Relaxed structures: P63mc AlN(10-10) on Fm-3m SrO(100)

5 cells of AlN(10-10) on 6 of SrO(100), with [0001] along [001]; the film is strained by +3.6% and −0.4% in the plane and −0.6% along its normal. The learned potential PET-MAD placed the film on the substrate, for up to three pairs of terminations. DFT then relaxed up to 6 Å on each side of the interface, with the rest of the substrate held and the rest of the film rigid, and the same atoms of each slab alone.

The interface (70 Al, 70 N, 42 O and 42 Sr atoms), relaxed in r2SCAN+rVV10:
224
Lattice="3.6408 3.6408 0 -10.9224 10.9224 0 0 0 48" pbc="T T F"
Sr 0 0 6.552
Sr -3.641 3.641 6.552
Sr 0 3.641 6.552
O -1.821 5.457 6.623
O 1.819 5.457 6.623
Sr -7.282 7.282 6.552
Sr -3.641 7.282 6.552
O -5.462 9.098 6.623
O -1.821 9.098 6.623
Sr -7.282 10.922 6.552
O -9.103 12.738 6.623
O -5.462 12.738 6.623
O -0.001 0.001 9.103
Sr -1.82 1.822 9.102
Sr 1.821 1.822 9.102
O -3.642 3.642 9.103
O -0.001 3.642 9.103
Sr -5.461 5.463 9.102
Sr -1.82 5.463 9.102
O -7.283 7.283 9.103
O -3.642 7.283 9.103
Sr -9.102 9.104 9.102
Sr -5.461 9.104 9.102
O -7.283 10.924 9.103
Sr 0 0 11.683
O -1.82 1.82 11.683
O 1.82 1.82 11.683
Sr -3.641 3.641 11.683
Sr 0 3.641 11.683
O -5.461 5.461 11.683
O -1.82 5.461 11.683
Sr -7.282 7.282 11.683
Sr -3.641 7.282 11.683
O -9.102 9.102 11.683
O -5.461 9.102 11.683
Sr -7.282 10.922 11.683
O 0 0 14.258
Sr -1.82 1.82 14.258
Sr 1.82 1.82 14.258
O -3.641 3.641 14.258
O 0 3.641 14.258
Sr -5.461 5.461 14.258
Sr -1.82 5.461 14.258
O -7.282 7.282 14.258
O -3.641 7.282 14.258
Sr -9.102 9.102 14.258
Sr -5.461 9.102 14.258
O -7.282 10.922 14.258
Sr 0 0 16.832
O -1.82 1.82 16.832
O 1.82 1.82 16.832
Sr -3.641 3.641 16.832
Sr 0 3.641 16.832
O -5.461 5.461 16.832
O -1.82 5.461 16.832
Sr -7.282 7.282 16.832
Sr -3.641 7.282 16.832
O -9.102 9.102 16.832
O -5.461 9.102 16.832
Sr -7.282 10.922 16.832
Sr -1.815 1.835 19.345
Sr -5.445 5.466 19.345
Sr 1.798 1.823 19.433
O -3.626 3.654 19.391
O 0.02 3.658 19.351
Sr -1.805 5.475 19.401
O -3.623 7.3 19.352
Sr -9.098 9.104 19.356
Sr -5.457 9.079 19.433
O -7.267 10.935 19.368
O 3.619 3.623 19.504
O -3.657 10.899 19.503
O -1.803 5.476 21.734
O -5.59 9.042 21.762
O -9.159 12.612 21.762
Sr -3.606 3.674 21.908
Sr -3.666 10.904 22.049
Sr -7.298 14.536 22.049
Sr -7.285 10.916 22.211
Sr -0.004 3.72 22.415
Sr -3.559 7.275 22.414
O -9.034 9.168 22.683
O -1.928 2.119 22.798
O -5.161 5.352 22.798
Al -5.573 12.629 24.517
Al 1.096 5.989 24.562
Al -1.291 8.376 24.562
N 1.886 2.666 24.716
N -0.274 4.757 24.691
N -2.523 7.006 24.69
N -4.614 9.166 24.715
N -6.875 11.327 24.665
Al 3.112 3.884 25.127
Al -3.396 10.392 25.127
N -3.243 4.037 25.268
Al -1.852 5.428 25.37
Al -6.213 9.805 25.449
Al -8.397 11.989 25.449
N -7.609 8.45 25.457
N -9.752 10.593 25.457
N -1.02 1.911 25.603
Al 0.334 3.273 25.568
N -5.369 6.26 25.603
Al -4.007 7.614 25.568
Al -0.05 7.23 27.172
N -1.415 5.866 27.253
N -5.773 10.246 27.297
Al -4.438 11.632 27.318
N -7.957 12.43 27.297
Al -6.571 13.765 27.318
N 0.79 3.704 27.363
Al 2.114 5.091 27.381
N -3.577 8.07 27.363
Al -2.189 9.394 27.381
N 0.06 0.768 28.178
Al 1.43 2.149 28.192
N -2.161 2.999 28.178
Al -0.78 4.358 28.178
N -4.281 5.12 28.178
Al -2.922 6.5 28.178
N -6.513 7.34 28.178
Al -5.131 8.71 28.192
N -8.676 9.527 28.191
Al -7.307 10.895 28.176
N 1.873 2.599 29.972
Al 3.24 3.967 29.971
N -0.311 4.784 29.972
Al 1.055 6.152 29.971
N -2.496 6.968 29.972
Al -1.129 8.336 29.971
N -4.68 9.153 29.972
Al -3.314 10.521 29.971
N -6.865 11.337 29.972
Al -5.498 12.705 29.971
N -1.04 1.871 30.861
Al 0.327 3.238 30.862
N -3.225 4.056 30.861
Al -1.858 5.423 30.862
N -5.409 6.24 30.861
Al -4.042 7.607 30.862
N -7.594 8.425 30.861
Al -6.226 9.792 30.862
N -9.778 10.609 30.861
Al -8.411 11.976 30.862
N 0.781 3.692 32.643
Al 2.147 5.059 32.642
N -1.404 5.876 32.643
Al -0.037 7.244 32.642
N -3.588 8.06 32.643
Al -2.221 9.428 32.642
N -5.773 10.245 32.643
Al -4.406 11.613 32.642
N -7.957 12.43 32.643
Al -6.59 13.797 32.642
N 0.052 0.779 33.532
Al 1.419 2.146 33.533
N -2.132 2.964 33.532
Al -0.765 4.33 33.533
N -4.317 5.148 33.532
Al -2.95 6.515 33.533
N -6.501 7.333 33.532
Al -5.134 8.7 33.533
N -8.686 9.517 33.532
Al -7.319 10.884 33.533
N 1.873 2.599 35.314
Al 3.24 3.967 35.313
N -0.311 4.784 35.314
Al 1.055 6.152 35.313
N -2.496 6.968 35.314
Al -1.129 8.336 35.313
N -4.68 9.153 35.314
Al -3.314 10.521 35.313
N -6.865 11.337 35.314
Al -5.498 12.705 35.313
N -1.04 1.871 36.203
Al 0.327 3.238 36.203
N -3.225 4.056 36.203
Al -1.858 5.423 36.203
N -5.409 6.24 36.203
Al -4.042 7.607 36.203
N -7.594 8.425 36.203
Al -6.226 9.792 36.203
N -9.778 10.609 36.203
Al -8.411 11.976 36.203
N 0.787 3.696 37.991
Al 2.159 5.069 37.991
N -1.397 5.881 37.991
Al -0.026 7.254 37.991
N -3.582 8.065 37.991
Al -2.21 9.438 37.991
N -5.766 10.25 37.991
Al -4.394 11.623 37.991
N -7.95 12.434 37.991
Al -6.579 13.807 37.991
Al 1.41 2.134 38.83
Al -0.774 4.319 38.83
Al -2.959 6.503 38.83
Al -5.143 8.688 38.83
Al -7.328 10.872 38.83
N 0.055 0.781 38.86
N -2.129 2.966 38.86
N -4.314 5.15 38.86
N -6.498 7.335 38.86
N -8.682 9.519 38.86
N 1.899 2.622 40.684
Al 3.27 3.994 40.73
N -0.286 4.806 40.684
Al 1.085 6.178 40.73
N -2.47 6.991 40.684
Al -1.099 8.363 40.73
N -4.655 9.175 40.684
Al -3.284 10.547 40.73
N -6.839 11.36 40.684
Al -5.468 12.732 40.73
Al 0.237 3.145 41.283
Al -1.947 5.33 41.283
Al -4.132 7.514 41.283
Al -6.316 9.699 41.283
Al -8.501 11.883 41.283
N -1.005 1.903 41.462
N -3.19 4.088 41.462
N -5.374 6.272 41.462
N -7.559 8.457 41.462
N -9.743 10.641 41.462

The strained slab of P63mc AlN(10-10) alone (70 Al and 70 N atoms), relaxed in r2SCAN+rVV10:
140
Lattice="3.6408 3.6408 0 -10.9224 10.9224 0 0 0 30.24" pbc="T T F"
N 1.908 2.636 6.738
N -0.276 4.821 6.738
N -2.461 7.005 6.738
N -4.645 9.19 6.738
N -6.83 11.374 6.738
Al 3.149 3.877 6.92
Al 0.965 6.062 6.92
Al -1.22 8.246 6.92
Al -3.404 10.431 6.92
Al -5.589 12.615 6.92
N -1.013 1.9 7.526
Al 0.359 3.272 7.47
N -3.197 4.084 7.526
Al -1.826 5.456 7.47
N -5.382 6.269 7.526
Al -4.01 7.641 7.47
N -7.566 8.453 7.526
Al -6.194 9.825 7.47
N -9.751 10.638 7.526
Al -8.379 12.009 7.47
N 0.785 3.698 9.343
N -1.399 5.883 9.343
N -3.584 8.067 9.343
N -5.768 10.252 9.343
N -7.953 12.436 9.343
Al 2.14 5.054 9.368
Al -0.044 7.238 9.368
Al -2.228 9.423 9.368
Al -4.413 11.607 9.368
Al -6.597 13.792 9.368
N 0.058 0.787 10.216
Al 1.432 2.161 10.209
N -2.126 2.971 10.216
Al -0.752 4.345 10.209
N -4.311 5.156 10.216
Al -2.937 6.53 10.209
N -6.495 7.34 10.216
Al -5.121 8.714 10.209
N -8.68 9.525 10.216
Al -7.306 10.899 10.209
N 1.875 2.603 12.005
Al 3.241 3.971 12.004
N -0.31 4.788 12.005
Al 1.057 6.155 12.004
N -2.494 6.972 12.005
Al -1.128 8.34 12.004
N -4.679 9.157 12.005
Al -3.312 10.524 12.004
N -6.863 11.341 12.005
Al -5.497 12.709 12.004
N -1.039 1.875 12.894
Al 0.328 3.242 12.895
N -3.223 4.06 12.894
Al -1.856 5.427 12.895
N -5.408 6.244 12.894
Al -4.041 7.611 12.895
N -7.592 8.429 12.894
Al -6.225 9.796 12.895
N -9.777 10.613 12.894
Al -8.409 11.98 12.895
N 0.782 3.696 14.676
Al 2.149 5.063 14.675
N -1.402 5.88 14.676
Al -0.035 7.248 14.675
N -3.587 8.064 14.676
Al -2.22 9.432 14.675
N -5.771 10.249 14.676
Al -4.404 11.617 14.675
N -7.956 12.433 14.676
Al -6.589 13.801 14.675
N 0.054 0.783 15.565
Al 1.421 2.15 15.565
N -2.131 2.968 15.565
Al -0.764 4.334 15.565
N -4.316 5.152 15.565
Al -2.948 6.519 15.565
N -6.5 7.336 15.565
Al -5.133 8.703 15.565
N -8.684 9.521 15.565
Al -7.317 10.888 15.565
N 1.875 2.603 17.347
Al 3.241 3.971 17.346
N -0.31 4.788 17.347
Al 1.057 6.155 17.346
N -2.494 6.972 17.347
Al -1.128 8.34 17.346
N -4.679 9.157 17.347
Al -3.312 10.524 17.346
N -6.863 11.341 17.347
Al -5.497 12.709 17.346
N -1.039 1.875 18.235
Al 0.328 3.242 18.236
N -3.223 4.06 18.235
Al -1.856 5.427 18.236
N -5.408 6.244 18.235
Al -4.041 7.611 18.236
N -7.592 8.429 18.235
Al -6.225 9.796 18.236
N -9.777 10.613 18.235
Al -8.409 11.98 18.236
N 0.789 3.7 20.024
Al 2.16 5.073 20.024
N -1.396 5.885 20.024
Al -0.024 7.258 20.024
N -3.58 8.069 20.024
Al -2.208 9.442 20.024
N -5.765 10.254 20.024
Al -4.393 11.627 20.024
N -7.949 12.438 20.024
Al -6.577 13.811 20.024
N 0.057 0.785 20.893
Al 1.412 2.138 20.863
N -2.128 2.97 20.893
Al -0.773 4.323 20.863
N -4.312 5.154 20.893
Al -2.957 6.507 20.863
N -6.497 7.338 20.893
Al -5.142 8.692 20.863
N -8.681 9.523 20.893
Al -7.326 10.876 20.863
N 1.9 2.626 22.716
N -0.284 4.81 22.716
N -2.469 6.995 22.716
N -4.653 9.179 22.716
N -6.838 11.364 22.716
Al 3.271 3.998 22.763
Al 1.087 6.182 22.763
Al -1.098 8.367 22.763
Al -3.282 10.551 22.763
Al -5.467 12.736 22.763
Al 0.239 3.149 23.316
Al -1.946 5.334 23.316
Al -4.13 7.518 23.316
Al -6.315 9.703 23.316
Al -8.499 11.887 23.316
N -1.004 1.907 23.495
N -3.188 4.091 23.495
N -5.373 6.276 23.495
N -7.557 8.46 23.495
N -9.742 10.645 23.495
